Relaxed point defects in CdZn3O4 (Pmn21)

Each is one defect in a periodic cell, named by the atoms that it adds and removes. Nearby atoms may have rearranged, and its site needn't be the most stable one. Unless it was free, the lattice is the bulk crystal's, which may come from another functional.

O in place of one Zn atom (Cd8O33Zn23, charge -1, atomic moments summing to 0.9 μB), loosely relaxed in r2SCAN:
64
Lattice="6.6561 5.7578 -5.3384 6.6561 -5.7578 -5.3384 -6.6561 5.7578 -5.3384" pbc="T T T"
O 8.175 3.692 -14.091
Zn 6.612 4.597 -13.349
O 1.734 1.962 -11.432
O 4.801 1.997 -11.382
O 8.464 1.976 -11.408
O 6.666 4.527 -11.367
O 1.764 7.704 -11.365
O 3.375 4.84 -11.243
Cd 6.621 0.973 -10.78
Zn 1.669 3.823 -10.837
Zn 10.035 1.037 -10.728
Zn 4.961 3.816 -10.658
Zn 8.333 3.782 -10.653
Zn 1.637 9.556 -10.72
Zn 3.265 1.035 -10.632
Zn 3.321 6.72 -10.631
Cd 0.091 6.564 -10.514
Cd 0.069 0.978 -10.404
O 1.458 4.392 -9.054
O 9.898 1.182 -8.763
O -1.598 3.763 -8.751
O -1.598 9.456 -8.788
O 5.057 -2.012 -8.708
O 8.194 -1.981 -8.698
O 3.521 1.04 -8.736
O 5.128 3.769 -8.697
O 8.176 3.772 -8.695
O 3.364 6.836 -8.67
O 6.686 0.909 -8.56
O -0.287 0.733 -8.298
O -0.086 6.71 -8.309
Zn 6.597 -0.992 -8.082
Cd 10.024 -0.887 -8.102
Cd 3.24 -0.945 -8.018
Zn -1.76 1.948 -8.017
Zn 5.059 1.921 -8.003
Zn 8.26 1.935 -7.99
Zn -0.051 4.689 -7.985
Cd 3.256 4.653 -7.997
Zn 6.646 4.826 -8.042
Zn 1.678 7.613 -8.038
Zn -1.749 7.696 -7.995
O 2.132 2.406 -7.374
O 4.97 -3.821 -6.068
O 6.596 -1.14 -6.146
O 6.676 4.713 -6.061
O 5.007 1.944 -6.026
O -1.851 2.019 -6.042
O 1.921 2.057 -5.988
O -0.02 4.58 -6.018
O 3.319 -0.937 -5.781
O -3.367 4.849 -5.791
O 3.363 4.844 -5.758
Cd -0.015 0.92 -5.676
Zn 4.997 -1.977 -5.394
Zn 5.048 3.815 -5.406
Zn 3.512 0.953 -5.319
Zn -1.727 3.823 -5.313
Zn 1.678 3.973 -5.278
O 0.008 0.927 -3.369
O 3.266 1.12 -3.393
Cd 3.299 -0.947 -2.661
Zn -1.611 1.887 -2.712
Zn 1.579 1.918 -2.72

O in place of one Zn atom (Cd8O33Zn23, charge -3, atomic moments summing to 0.9 μB), relaxed in r2SCAN:
64
Lattice="6.6561 5.7578 -5.3384 6.6561 -5.7578 -5.3384 -6.6561 5.7578 -5.3384" pbc="T T T"
O 8.203 3.678 -14.055
Zn 6.627 4.593 -13.346
O 1.769 1.98 -11.566
O 8.498 1.988 -11.385
O 6.682 4.517 -11.365
O 3.441 4.846 -11.376
O 4.822 2.019 -11.335
O 1.73 7.666 -11.336
Zn 1.69 3.827 -11.004
Cd 6.647 0.99 -10.761
Zn 3.265 1.026 -10.679
Zn 10.045 1.016 -10.7
Zn 4.96 3.833 -10.662
Zn 1.622 9.509 -10.685
Zn 8.35 3.792 -10.63
Zn 3.279 6.659 -10.617
Cd 0.136 0.963 -10.528
Cd 0.067 6.475 -10.452
O 1.491 4.84 -9.405
O 8.188 -1.897 -8.767
O 3.487 1.046 -8.782
O -1.454 3.736 -8.751
O -1.549 9.402 -8.777
O 5 -2.025 -8.697
O 9.931 1.243 -8.735
O 5.113 3.764 -8.696
O 8.196 3.768 -8.67
O 3.395 6.842 -8.657
O 6.677 0.95 -8.537
O -0.259 0.692 -8.427
Cd 10.038 -0.893 -8.258
Zn 6.576 -0.985 -8.182
O -0.033 6.682 -8.212
Cd 3.234 -0.884 -7.986
Zn -1.67 1.924 -8.019
Zn 5.004 1.896 -8.011
Zn 8.267 1.92 -7.962
Cd -3.254 4.703 -7.988
Cd 3.239 4.669 -8.015
Zn 6.646 4.787 -8.009
Zn 1.703 7.595 -8.02
Zn 0.163 4.584 -7.949
Zn -1.682 7.663 -7.936
O 1.607 3.312 -7.423
O 6.557 -1.168 -6.25
O -1.892 1.988 -6.051
O 4.971 -3.833 -6.033
O 4.996 1.881 -6.021
O 6.664 4.64 -6.036
O -0.171 4.664 -5.923
O 3.35 -0.981 -5.753
O -3.433 4.819 -5.792
O 3.398 4.843 -5.681
Cd -0.055 0.914 -5.612
Zn 1.622 3.767 -5.474
Zn 5.03 -1.989 -5.384
Zn 5.022 3.753 -5.401
Zn 3.453 0.944 -5.289
O 1.79 1.843 -5.269
Zn -1.79 3.803 -5.305
O 3.416 0.999 -3.277
O -0.041 0.882 -3.24
Zn 1.656 1.912 -3.01
Zn -1.605 1.9 -2.669

O in place of one Zn atom (Cd8O33Zn23, charge +1, atomic moments summing to 0.9 μB), loosely relaxed in r2SCAN:
64
Lattice="6.6561 5.7578 -5.3384 6.6561 -5.7578 -5.3384 -6.6561 5.7578 -5.3384" pbc="T T T"
O 5.056 3.838 -14.076
O 8.237 3.836 -14.075
Zn 6.647 4.676 -13.324
Cd 3.312 4.879 -13.309
O 1.749 1.968 -11.365
O 4.817 2.029 -11.4
O 8.476 2.031 -11.399
O 6.646 4.613 -11.35
O 1.757 7.74 -11.41
O 3.271 4.839 -11.05
Cd 6.646 0.959 -10.888
Zn 1.601 3.834 -10.895
Cd -0.009 0.885 -10.667
Zn 3.321 1.01 -10.683
Zn 9.969 1.009 -10.681
Zn 4.965 3.827 -10.663
Zn 8.327 3.829 -10.661
Zn 3.281 6.793 -10.662
Zn 1.675 9.572 -10.708
Cd -0.01 6.703 -10.59
O -1.209 3.668 -8.805
O 1.189 3.665 -8.812
O 5.055 -2.008 -8.656
O 8.238 -2.007 -8.653
O 3.294 1.201 -8.707
O 9.998 1.203 -8.705
O 5.038 3.809 -8.694
O 8.252 3.811 -8.694
O 3.311 6.873 -8.692
O 6.645 0.964 -8.584
O -0.011 0.855 -8.434
O -0.009 6.929 -8.426
O -0.01 4.321 -8.301
Zn 6.646 -0.958 -8.171
Cd 3.326 -0.879 -7.971
Zn 1.616 1.816 -7.951
Zn 5.025 1.948 -8.034
Zn 8.265 1.949 -8.037
Zn 6.644 4.721 -8.003
Cd -3.23 4.803 -8.038
Cd 3.206 4.8 -8.041
Zn -1.705 7.764 -8.029
Zn 1.687 7.764 -8.028
Zn -1.637 1.814 -7.945
O 6.643 -1.054 -6.153
O 4.878 1.982 -6.069
O 4.887 -3.792 -6.025
O -1.8 1.974 -6.024
O 1.778 1.977 -6.027
O 6.645 4.589 -6.039
O -3.32 4.84 -5.83
O 3.294 4.841 -5.831
O 3.365 -0.918 -5.712
O -0.014 4.578 -5.718
Zn 5.031 -1.928 -5.552
Zn 4.956 3.816 -5.372
Cd -0.01 0.931 -5.302
Zn 3.353 1.036 -5.324
Zn -1.716 3.799 -5.297
Zn 1.689 3.801 -5.294
O 3.327 1.116 -3.355
O -0.009 0.902 -3.095
Zn -1.667 1.901 -2.664
Zn 1.648 1.901 -2.665

Cd in place of one O atom (Cd9O31Zn24, charge +2), loosely relaxed in r2SCAN:
64
Lattice="6.6561 5.7578 -5.3384 6.6561 -5.7578 -5.3384 -6.6561 5.7578 -5.3384" pbc="T T T"
O 5.083 3.796 -14.061
O 8.215 3.791 -14.06
Zn 6.652 4.73 -13.358
Cd 3.402 4.88 -13.221
O 1.917 7.805 -11.464
O 4.96 1.925 -11.385
O 8.339 1.916 -11.379
O 6.652 4.629 -11.397
O 1.778 1.972 -11.323
O 3.378 4.854 -11.02
Cd 6.646 0.619 -10.729
Zn 3.371 1.037 -10.686
Zn 9.933 1.028 -10.688
Zn 1.767 3.788 -10.716
Zn 5.049 3.752 -10.682
Zn 8.258 3.751 -10.686
Zn 3.373 6.804 -10.655
Zn 1.661 9.598 -10.678
Cd -0.01 0.915 -10.646
Zn -0.016 5.001 -9.077
O 3.331 1.131 -8.717
O 9.988 1.132 -8.72
O -1.497 3.785 -8.675
O 1.478 3.784 -8.655
O 5.113 3.787 -8.727
O 8.203 3.789 -8.731
O -0.004 6.841 -8.699
O 3.334 6.933 -8.696
O 5.092 -1.966 -8.544
O 8.237 -1.969 -8.519
O -0.003 0.932 -8.409
O 6.658 0.902 -8.433
Zn 4.993 1.959 -8.087
Zn 8.325 1.959 -8.094
Zn -1.688 1.901 -8.038
Zn 1.688 1.881 -8.048
Zn 6.659 4.73 -7.997
Cd 3.336 4.834 -8.042
Zn -1.655 7.718 -8.017
Zn 1.646 7.715 -8.013
Zn 6.659 -0.995 -7.897
Cd 3.26 -0.897 -7.917
Cd 0.049 3.935 -6.694
O 4.737 2.046 -6.118
O 4.864 -3.789 -6
O -1.701 2.103 -6.03
O 1.7 2.102 -6.032
O 6.662 4.607 -6.033
O 6.65 -1.063 -5.838
O -3.376 4.881 -5.801
O 3.38 4.873 -5.811
O 3.265 -0.91 -5.711
Cd 6.662 1.234 -5.645
Zn 4.87 -1.976 -5.383
Cd -0.002 0.879 -5.274
Zn 3.286 1.025 -5.324
Zn 5.009 3.843 -5.342
Zn -1.976 3.807 -5.069
Zn 2.06 3.753 -5.019
O 3.314 1.173 -3.365
O -0.002 0.918 -3.072
Cd 3.319 -0.924 -2.689
Zn -1.652 1.903 -2.614
Zn 1.648 1.893 -2.599

Cd in place of one O atom (Cd9O31Zn24, charge +4), loosely relaxed in r2SCAN:
64
Lattice="6.6561 5.7578 -5.3384 6.6561 -5.7578 -5.3384 -6.6561 5.7578 -5.3384" pbc="T T T"
O 5.212 3.762 -14.107
O 8.246 3.825 -14.089
Zn 6.707 4.75 -13.363
Zn 1.93 3.956 -11.692
O 4.864 1.983 -11.367
O 8.429 2.012 -11.446
O 6.67 4.685 -11.413
O 1.814 7.711 -11.38
O 1.705 2.029 -11.27
O 3.478 4.937 -11.324
Zn 3.319 1.024 -10.675
Zn 9.969 1.121 -10.705
Zn 5.006 3.835 -10.749
Zn 8.315 3.838 -10.749
Zn 3.356 6.788 -10.671
Zn 1.733 9.533 -10.703
Cd 6.682 1.084 -10.557
Cd 0.601 3.063 -9.589
O 10.017 1.319 -8.752
O 8.232 3.742 -8.793
O 5.038 3.755 -8.775
O 5.137 -2.003 -8.679
O 3.263 1.199 -8.693
O -1.317 3.818 -8.713
O 3.322 6.872 -8.695
O 0.053 1.04 -8.552
O 8.289 -1.968 -8.476
O 0 6.753 -8.501
O 6.646 0.934 -8.359
Cd 10.207 -0.757 -8.297
Zn 6.668 4.618 -8.098
Zn 1.659 7.754 -8.06
Zn 6.614 -0.971 -8.031
Cd 3.373 -0.941 -8.043
Zn 4.972 1.945 -8.008
Zn 8.319 1.955 -7.982
Zn -1.667 7.76 -7.978
Zn -1.672 1.966 -7.924
Cd 3.529 4.93 -7.84
Zn -0.289 5.108 -7.67
Zn 1.735 1.46 -7.624
O 4.814 1.915 -6.061
O 6.674 4.394 -6.138
O 4.931 -3.727 -5.998
O -1.753 2.041 -6.007
O 6.725 -1.198 -5.947
O 0.04 4.683 -5.873
O 3.294 -0.86 -5.805
O 1.725 1.997 -5.832
O -3.306 4.866 -5.797
O 3.341 4.859 -5.668
Cd 6.559 -5.108 -5.585
Zn 4.869 -1.863 -5.427
Cd 6.66 0.961 -5.392
Zn 5.009 3.704 -5.369
Zn -1.683 3.848 -5.29
Cd -0.102 0.912 -5.186
Zn 3.34 1.015 -5.203
Zn 1.686 3.849 -5.193
O 3.344 1.101 -3.254
O -0.034 0.856 -2.967
Cd 3.31 -1.011 -2.669
Zn 1.635 1.826 -2.703
Zn -1.682 1.952 -2.642

Cd in place of one O atom (Cd9O31Zn24, charge +3, atomic moments summing to 0.7 μB), relaxed in r2SCAN:
64
Lattice="6.6561 5.7578 -5.3384 6.6561 -5.7578 -5.3384 -6.6561 5.7578 -5.3384" pbc="T T T"
O 5.078 3.804 -14.073
O 8.23 3.802 -14.071
Zn 6.655 4.728 -13.372
Cd 3.391 4.87 -13.222
O 1.925 7.811 -11.454
O 4.94 1.918 -11.406
O 8.368 1.915 -11.401
O 6.655 4.595 -11.411
O 1.778 1.988 -11.321
O 3.38 4.855 -11.02
Cd 6.653 0.776 -10.681
Cd -0.003 0.913 -10.653
Zn 3.356 1.032 -10.691
Zn 9.953 1.027 -10.689
Zn 1.764 3.798 -10.7
Zn 5.038 3.751 -10.692
Zn 8.273 3.75 -10.693
Zn 3.374 6.796 -10.662
Zn 1.653 9.613 -10.687
Zn -0.004 5.007 -9.048
O 3.342 1.123 -8.723
O 9.974 1.123 -8.722
O 5.115 3.781 -8.741
O 8.199 3.783 -8.742
O -0.001 6.842 -8.663
O 3.356 6.949 -8.712
O 5.102 -1.964 -8.55
O -1.484 3.787 -8.626
O 1.48 3.788 -8.622
O 8.217 -1.963 -8.548
O 0 0.93 -8.413
O 6.657 0.903 -8.428
Zn -1.697 1.871 -8.069
Zn 1.699 1.867 -8.075
Zn 4.986 1.965 -8.077
Zn 8.327 1.966 -8.079
Cd 3.349 4.847 -8.058
Zn 6.657 4.725 -8.004
Zn -1.669 7.727 -8.04
Zn 1.666 7.726 -8.035
Zn 6.659 -0.989 -7.877
Cd 3.268 -0.894 -7.892
Cd 0.011 3.782 -6.711
O 4.732 2.051 -6.113
O 4.873 -3.771 -5.985
O -1.656 2.119 -6.041
O 1.655 2.118 -6.045
O 6.659 4.609 -6.044
O 6.654 -1.045 -5.817
O -3.361 4.879 -5.822
O 3.363 4.876 -5.827
O 3.273 -0.905 -5.691
Cd 6.657 1.252 -5.618
Zn 4.887 -1.962 -5.362
Zn 5.008 3.855 -5.353
Cd 0 0.823 -5.258
Zn 3.283 1.031 -5.328
Zn -2.097 3.725 -5.02
Zn 2.119 3.71 -5.013
O 3.297 1.191 -3.378
O 0 0.916 -3.067
Cd 3.306 -0.91 -2.714
Zn -1.64 1.903 -2.597
Zn 1.639 1.903 -2.597

Zn in place of one O atom (Cd8O31Zn25, charge +2), relaxed in r2SCAN:
64
Lattice="6.6561 5.7578 -5.3384 6.6561 -5.7578 -5.3384 -6.6561 5.7578 -5.3384" pbc="T T T"
O 5.181 3.801 -14.147
O 8.246 3.761 -14.085
Zn 6.716 4.741 -13.368
Zn 1.993 3.765 -11.538
O 1.793 1.885 -11.43
O 4.891 1.99 -11.383
O 8.43 1.997 -11.414
O 6.685 4.609 -11.405
O 1.813 7.723 -11.359
O 3.471 4.907 -11.326
Zn 9.982 1.01 -10.78
Cd 0.009 0.866 -10.669
Zn 3.367 0.981 -10.675
Zn 5.024 3.836 -10.686
Zn 8.328 3.818 -10.685
Zn 1.693 9.574 -10.71
Zn 3.35 6.768 -10.642
Cd 6.682 1.113 -10.482
Zn 0.678 3.781 -9.358
O 10.033 1.326 -8.794
O 3.33 1.129 -8.7
O -1.278 3.836 -8.716
O 4.984 3.783 -8.718
O 8.167 3.761 -8.724
O 3.3 6.733 -8.672
O 5.099 -2.048 -8.591
O 8.293 -1.989 -8.489
O -0.027 6.737 -8.47
O 0.058 0.974 -8.429
Cd 10.163 -0.749 -8.253
O 6.669 0.889 -8.287
Cd 2.981 4.588 -8.123
Zn 6.631 -1.045 -7.989
Cd 3.313 -0.937 -7.976
Zn -1.614 1.979 -7.973
Zn 4.984 1.956 -7.997
Zn 8.35 1.958 -7.966
Zn 6.576 4.708 -8.04
Zn 1.686 7.693 -8.04
Zn -1.682 7.796 -8.015
Zn 1.734 1.95 -7.937
Zn -0.292 5.131 -7.524
O 6.678 4.59 -6.077
O 4.919 -3.796 -6.046
O -1.781 2.024 -6.032
O 1.786 2.036 -5.987
O 4.871 1.964 -6.045
O 6.786 -1.263 -5.836
O -3.287 4.823 -5.832
O 3.288 4.825 -5.823
O 3.337 -0.905 -5.734
O -0.014 4.697 -5.729
Zn 4.902 -1.98 -5.414
Cd -0.012 0.92 -5.395
Cd 6.664 0.955 -5.374
Zn 4.984 3.823 -5.443
Zn 3.339 1.033 -5.306
Zn -1.721 3.79 -5.21
Zn 1.691 3.828 -5.198
O 3.371 1.096 -3.344
O -0.024 0.874 -3.175
Zn 1.64 1.777 -2.756
Cd 3.323 -1.003 -2.717
Zn -1.694 1.814 -2.678

Zn in place of one O atom (Cd8O31Zn25, charge +4), loosely relaxed in r2SCAN:
64
Lattice="6.6561 5.7578 -5.3384 6.6561 -5.7578 -5.3384 -6.6561 5.7578 -5.3384" pbc="T T T"
O 5.212 3.775 -14.092
O 8.238 3.822 -14.084
Zn 6.712 4.777 -13.372
Zn 1.924 3.969 -11.514
O 4.834 1.989 -11.373
O 8.444 2.006 -11.427
O 6.664 4.719 -11.42
O 1.83 7.685 -11.368
O 3.488 4.948 -11.292
O 1.601 2.067 -11.151
Zn 5.019 3.835 -10.752
Zn 8.288 3.833 -10.754
Zn 3.28 1.056 -10.656
Zn 9.992 1.134 -10.675
Zn 1.752 9.507 -10.693
Cd 6.662 1.078 -10.574
Zn 3.388 6.803 -10.647
Zn 0.215 2.862 -9.874
O 5.062 3.743 -8.781
O 8.276 3.735 -8.793
O -1.22 3.759 -8.79
O 5.139 -1.981 -8.663
O 0.054 1.115 -8.652
O 3.29 1.208 -8.687
O 10.035 1.307 -8.728
O 3.35 6.889 -8.669
O 8.286 -1.973 -8.461
O 0.009 6.743 -8.477
O 6.663 0.93 -8.365
Cd 10.18 -0.773 -8.255
Cd 3.353 -0.911 -8.064
Zn 6.696 4.593 -8.121
Zn 6.633 -0.972 -7.996
Zn 4.99 1.937 -7.991
Zn 8.333 1.944 -7.973
Cd -3.303 4.753 -8.013
Zn 1.669 7.749 -8.042
Zn -1.659 7.754 -7.983
Zn -1.658 1.965 -7.909
Cd 3.555 4.926 -7.839
Zn 1.707 1.588 -7.735
Zn -0.224 5.038 -7.733
O 6.675 4.293 -6.165
O 4.988 -3.71 -5.952
O 4.826 1.885 -6.042
O -1.729 2.06 -5.994
O 6.704 -1.243 -5.906
O 1.724 2.049 -5.904
O 0.043 4.694 -5.899
O 3.238 -0.83 -5.821
O -3.314 4.883 -5.801
O 3.359 4.872 -5.661
Cd 6.554 -5.235 -5.636
Zn 4.799 -1.805 -5.464
Cd 6.675 0.942 -5.365
Zn 4.99 3.673 -5.346
Zn -1.671 3.877 -5.282
Cd -0.056 0.946 -5.172
Zn 3.294 1.049 -5.22
Zn 1.683 3.879 -5.187
O 3.33 1.11 -3.257
O -0.016 0.851 -2.934
Zn 1.643 1.857 -2.651
Zn -1.66 1.979 -2.619

One O vacancy (Cd20O79Zn60, charge +2), relaxed in r2SCAN:
159
Lattice="-13.3122 0 0 -6.6561 -5.7578 10.6767 -6.6561 11.5156 5.3384" pbc="T T T"
O -8.189 3.747 1.94
O -5.125 3.746 1.94
O -9.981 1.13 1.976
O -3.332 1.13 1.976
O -14.883 3.76 1.97
O -11.747 3.761 1.968
O -13.312 0.908 2.231
O -6.656 0.891 2.226
Cd -9.97 -0.963 2.646
Cd -3.341 -0.962 2.647
Zn -14.971 1.906 2.635
Zn -11.654 1.907 2.636
Zn -6.657 4.74 2.64
Cd -9.946 4.83 2.619
Cd -3.371 4.83 2.622
Zn -13.31 -1.038 2.659
Zn -6.654 -1.041 2.667
Zn -8.303 1.922 2.651
Zn -5.01 1.921 2.653
O -13.315 -1.158 4.63
O -6.656 -1.149 4.639
O -15.085 1.978 4.612
O -11.541 1.979 4.612
O -8.448 1.995 4.625
O -4.867 1.996 4.626
O -6.657 4.648 4.613
O -15.121 7.732 4.602
O -11.503 7.732 4.6
O -18.18 7.752 4.617
O -8.442 7.755 4.617
O -16.647 -0.94 4.878
O -9.982 -0.943 4.879
O -16.69 4.868 4.854
O -9.934 4.869 4.852
Zn -14.988 -1.958 5.324
Zn -11.645 -1.959 5.325
Cd -13.313 0.903 5.339
Cd -6.658 0.93 5.331
Zn -16.668 0.959 5.317
Zn -9.96 0.956 5.315
Zn -8.266 3.821 5.322
Zn -5.049 3.822 5.323
Cd -6.656 6.726 5.333
Zn -18.294 9.58 5.323
Zn -15.008 9.605 5.308
Zn -11.608 9.604 5.307
Zn -8.32 9.582 5.325
Zn -8.318 -1.942 5.356
Zn -4.995 -1.942 5.357
Zn -16.667 6.793 5.36
Zn -9.956 6.794 5.358
Cd -13.311 6.997 5.434
Zn -15.409 3.618 5.478
Zn -11.21 3.617 5.478
O -14.855 -1.987 7.288
O -11.769 -1.986 7.289
O -8.193 -1.97 7.325
O -5.117 -1.97 7.326
O -16.621 1.163 7.281
O -10.002 1.161 7.28
O -18.411 3.783 7.282
O -14.865 3.78 7.286
O -11.757 3.781 7.285
O -8.215 3.781 7.282
O -16.636 6.888 7.318
O -9.99 6.89 7.316
O -18.419 9.516 7.288
O -14.845 9.494 7.27
O -11.777 9.496 7.268
O -8.203 9.518 7.29
O -13.31 0.921 7.552
O -6.656 0.924 7.573
O -19.97 6.666 7.554
O -13.312 6.659 7.56
Zn -18.318 -3.813 8.008
Zn -14.961 -3.818 8.002
Zn -11.666 -3.817 8.002
Zn -8.309 -3.814 8.008
Zn -13.312 -1.023 8.002
Cd -16.626 -0.927 7.994
Cd -9.996 -0.928 7.994
Zn -18.303 1.946 7.972
Zn -14.954 1.919 8.019
Zn -11.666 1.922 8.018
Zn -8.324 1.943 7.975
Zn -19.97 4.74 8.007
Zn -13.311 4.736 8.013
Zn -18.322 7.692 8.003
Zn -14.989 7.696 8.037
Zn -11.637 7.699 8.037
Zn -8.305 7.694 8.001
Zn -6.655 -1.005 8.055
Cd -16.666 4.838 8.073
Cd -9.958 4.841 8.074
O -18.153 2.011 9.94
O -8.47 2.007 9.942
O -18.186 -3.77 9.977
O -15.089 -3.78 9.966
O -11.533 -3.781 9.966
O -8.436 -3.77 9.977
O -13.311 -1.135 9.968
O -15.081 2.003 9.962
O -11.539 2.003 9.962
O -19.97 4.604 9.972
O -13.313 4.618 9.962
O -21.754 7.732 9.961
O -18.186 7.732 9.962
O -15.086 7.745 9.985
O -11.54 7.746 9.985
O -19.969 -1.112 10.062
O -16.624 -0.905 10.228
O -9.999 -0.905 10.228
O -16.631 4.855 10.271
O -9.995 4.854 10.272
Zn -18.251 -1.946 10.63
Zn -14.971 -1.949 10.648
Zn -11.651 -1.95 10.647
Zn -8.375 -1.947 10.633
Cd -19.966 1.028 10.596
Cd -19.967 -4.828 10.672
Cd -13.311 -4.842 10.67
Zn -16.634 -4.74 10.676
Zn -9.986 -4.741 10.677
Cd -13.31 0.936 10.68
Zn -16.622 1.027 10.66
Zn -10 1.026 10.665
Zn -21.646 3.83 10.672
Zn -18.293 3.832 10.673
Zn -14.977 3.823 10.683
Zn -11.651 3.823 10.684
Cd -19.971 6.689 10.674
Cd -13.314 6.687 10.702
Zn -16.641 6.794 10.705
Zn -9.986 6.794 10.705
O -16.632 1.149 12.631
O -9.99 1.149 12.635
O -21.513 3.772 12.633
O -18.423 3.771 12.633
O -14.853 3.773 12.639
O -11.771 3.775 12.639
O -23.299 6.918 12.665
O -16.639 6.917 12.666
Zn -19.972 -0.968 12.876
O -19.968 0.924 12.91
O -13.31 0.914 12.9
O -19.969 6.671 12.9
O -13.313 6.679 12.92
Zn -14.956 1.945 13.334
Zn -11.666 1.947 13.333
Zn -21.65 1.954 13.31
Zn -18.285 1.952 13.308
Zn -19.968 4.746 13.337
Cd -23.3 4.832 13.332
Cd -16.635 4.83 13.332
Zn -13.312 4.745 13.353
O -19.965 4.583 15.31
O -13.307 4.613 15.32
O -23.301 4.848 15.561
O -16.627 4.847 15.562

One Cd vacancy (Cd19O80Zn60, charge -2), relaxed in r2SCAN:
159
Lattice="-13.3122 0 0 -6.6561 -5.7578 10.6767 -6.6561 11.5156 5.3384" pbc="T T T"
O -8.186 3.77 1.939
O -5.122 3.769 1.943
O -9.967 1.141 1.961
O -3.34 1.141 1.964
O -14.861 3.785 1.959
O -11.76 3.784 1.958
O -6.653 0.909 2.224
Zn -13.314 -1.014 2.615
Cd -9.995 -0.936 2.645
Cd -3.321 -0.937 2.649
O -13.31 0.903 2.57
Zn -14.945 1.921 2.592
Zn -11.674 1.921 2.592
Zn -8.309 1.939 2.647
Cd -9.974 4.826 2.629
Cd -3.335 4.827 2.631
Zn -6.658 -1.024 2.656
Zn -4.997 1.937 2.652
Zn -13.31 4.738 2.657
Zn -6.654 4.752 2.66
O -13.315 -1.236 4.636
O -6.661 -1.155 4.623
O -15.157 2.011 4.608
O -11.467 2.011 4.608
O -8.418 1.997 4.619
O -4.896 1.997 4.623
O -13.311 4.615 4.633
O -6.653 4.655 4.636
O -15.09 7.746 4.611
O -11.532 7.745 4.61
O -18.165 7.769 4.613
O -8.458 7.768 4.614
O -16.651 -0.924 4.877
O -9.98 -0.921 4.875
O -16.651 4.857 4.868
O -9.969 4.856 4.867
Cd -13.312 0.922 5.122
Zn -14.998 -1.956 5.324
Zn -11.631 -1.955 5.324
Zn -8.334 -1.956 5.321
Zn -4.991 -1.956 5.323
Cd -6.658 0.919 5.33
Zn -16.657 1.014 5.328
Zn -9.968 1.015 5.33
Zn -14.999 3.819 5.294
Zn -11.621 3.819 5.292
Zn -8.319 3.833 5.31
Zn -4.987 3.834 5.313
Cd -13.312 6.694 5.307
Zn -16.646 6.786 5.318
Zn -9.978 6.785 5.319
Cd -6.655 6.761 5.312
Zn -14.989 9.583 5.308
Zn -11.633 9.579 5.311
Zn -18.336 9.65 5.313
Zn -8.292 9.65 5.311
O -14.872 -2.006 7.294
O -11.752 -2.008 7.293
O -8.19 -2.013 7.272
O -5.129 -2.011 7.274
O -16.654 1.107 7.306
O -9.973 1.106 7.307
O -18.427 3.757 7.282
O -14.863 3.753 7.264
O -11.759 3.753 7.262
O -8.198 3.755 7.281
O -16.64 6.884 7.291
O -9.985 6.883 7.291
O -18.417 9.505 7.287
O -14.858 9.526 7.275
O -11.769 9.525 7.278
O -8.212 9.507 7.286
O -13.312 0.889 7.429
O -19.97 6.661 7.546
O -13.311 6.661 7.534
O -6.658 0.903 7.557
Zn -14.948 1.898 7.929
Zn -11.677 1.9 7.93
Zn -14.987 -3.837 8.01
Zn -11.634 -3.838 8.01
Cd -16.669 -0.986 8.024
Zn -13.31 -1.023 7.961
Cd -9.959 -0.986 8.026
Zn -6.661 -1.043 8.011
Zn -18.316 1.922 7.991
Zn -8.315 1.922 7.991
Zn -19.969 4.734 7.997
Zn -13.311 4.717 7.96
Cd -16.635 4.802 7.982
Cd -9.987 4.802 7.982
Zn -18.314 7.686 7.99
Zn -14.97 7.693 7.961
Zn -11.654 7.693 7.962
Zn -8.314 7.688 7.987
Zn -18.376 -3.857 8.052
Zn -8.251 -3.859 8.054
O -18.129 -3.719 9.924
O -8.493 -3.719 9.926
O -13.312 -1.145 9.945
O -15.08 1.983 9.907
O -11.54 1.982 9.908
O -13.312 4.601 9.924
O -15.101 7.745 9.92
O -11.524 7.745 9.921
O -15.082 -3.793 9.971
O -11.539 -3.795 9.971
O -19.97 -1.098 9.978
O -18.178 2.001 9.957
O -8.445 1.999 9.958
O -19.969 4.62 9.973
O -21.767 7.722 9.951
O -18.17 7.723 9.953
O -16.641 -0.905 10.246
O -9.988 -0.906 10.249
O -16.633 4.838 10.203
O -9.991 4.837 10.203
Zn -14.993 -1.954 10.637
Zn -11.635 -1.96 10.643
Zn -14.977 3.81 10.637
Zn -11.649 3.81 10.635
Cd -13.313 6.687 10.598
Cd -13.311 -4.829 10.67
Zn -16.712 -4.73 10.656
Zn -9.909 -4.728 10.661
Zn -18.338 -1.993 10.66
Zn -8.293 -1.991 10.661
Cd -13.311 0.928 10.655
Cd -19.967 0.957 10.671
Zn -16.622 1.023 10.652
Zn -10 1.021 10.656
Zn -21.649 3.828 10.662
Zn -18.288 3.831 10.66
Cd -19.969 6.712 10.671
Zn -16.62 6.768 10.675
Zn -10.004 6.768 10.676
O -16.627 1.162 12.628
O -9.994 1.162 12.631
O -21.523 3.781 12.627
O -18.413 3.779 12.626
O -14.847 3.78 12.591
O -11.776 3.78 12.59
O -23.311 6.896 12.633
O -16.624 6.893 12.633
O -13.312 6.659 12.775
O -19.967 0.926 12.899
O -13.311 0.926 12.882
O -19.967 6.673 12.892
Zn -21.631 1.944 13.322
Zn -18.302 1.942 13.32
Zn -14.955 1.971 13.335
Zn -11.667 1.972 13.334
Zn -19.967 4.744 13.331
Cd -23.324 4.825 13.345
Cd -16.613 4.823 13.346
Zn -13.311 4.786 13.385
O -13.313 4.526 15.265
O -19.966 4.605 15.301
O -23.282 4.842 15.569
O -16.656 4.844 15.57
